Crystal record: Ca3At4I2 (P-1)

This crystal was modelled from CaAt2 (P-3m1; itself a constructed crystal) by replacing 33.3% of the At by I in an ordered pattern.

VASP relaxed the cell in HSE06+D3, with PBE PAW potentials (Ca_sv, I_GW, At), a 450 eV cutoff, Gaussian smearing of 0.02 eV, 25% exact exchange screened at 0.2 1/Å, and energies, forces and stresses corrected to twice the k-points along each axis by r2SCAN's change. A copy was also relaxed with r2SCAN+D3(BJ) (our DFT code).

Computing times, on virtual CPUs of a shared AMD EPYC server
Method | k-points | One run
HSE06+D3 (VASP) | 2×2×2 | not given
r2SCAN+D3(BJ) (our DFT code) | 4×4×4 | 2.4 min on 2 CPUs
r2SCAN+rVV10 (VASP) | 4×4×4 | not given
One run is the wall time to compute the 9-atom cell from scratch, at fixed geometry with those k-points, plus any analysis of its bands, orbitals and charges, which differs between methods. Semilocal runs correct the energies, forces and stresses of HSE06+D3 (VASP) for a coarse k-mesh, and a single run's time leaves them out.

Spin-orbit coupling is left out of the properties listed below, though the crystal holds I. The formation energy's elemental references include the I2 molecule. Spin-orbit coupling splits the 6p bands of At by 2 eV or more, so the gaps, masses and densities of states of a method without it are rough. HSE06+D3 (VASP): In tests on layered crystals, this functional mostly had a layer's own lattice within 1%, but put the layers 2 to 3% too far apart. The HSE06+D3 k-mesh is coarse, which can put its gap about 0.05 eV off.

Property | Method and value
Band gap (eV) | HSE06+D3 gives 4.27, r2SCAN+D3(BJ) gives 3.68
Formation energy (eV/atom) | r2SCAN+D3(BJ) gives −1.955
Volume per atom (Å³) | HSE06+D3 gives 44.04, r2SCAN+D3(BJ) gives 42.52

In HSE06+D3 the valence edge is mainly At p.

At 0 K, HSE06+D3 finds no imaginary vibration at the zone centre.

The crystal is triclinic (P-1). Its primitive cell in extended XYZ format, in Å:
9
Lattice="-0.0031 7.9069 0.0135 6.8514 -3.9561 -0.0025 -4.5711 -0.0101 -7.3212" pbc="T T T"
Ca 0 0 0
Ca -0.013 -0.031 -7.317
Ca 2.291 3.971 0.007
At 2.289 -1.331 -5.456
At -0.011 2.612 -5.452
At 2.288 1.329 -1.858
At -0.011 5.272 -1.854
I -2.3 6.582 -5.569
I 4.577 -2.641 -1.741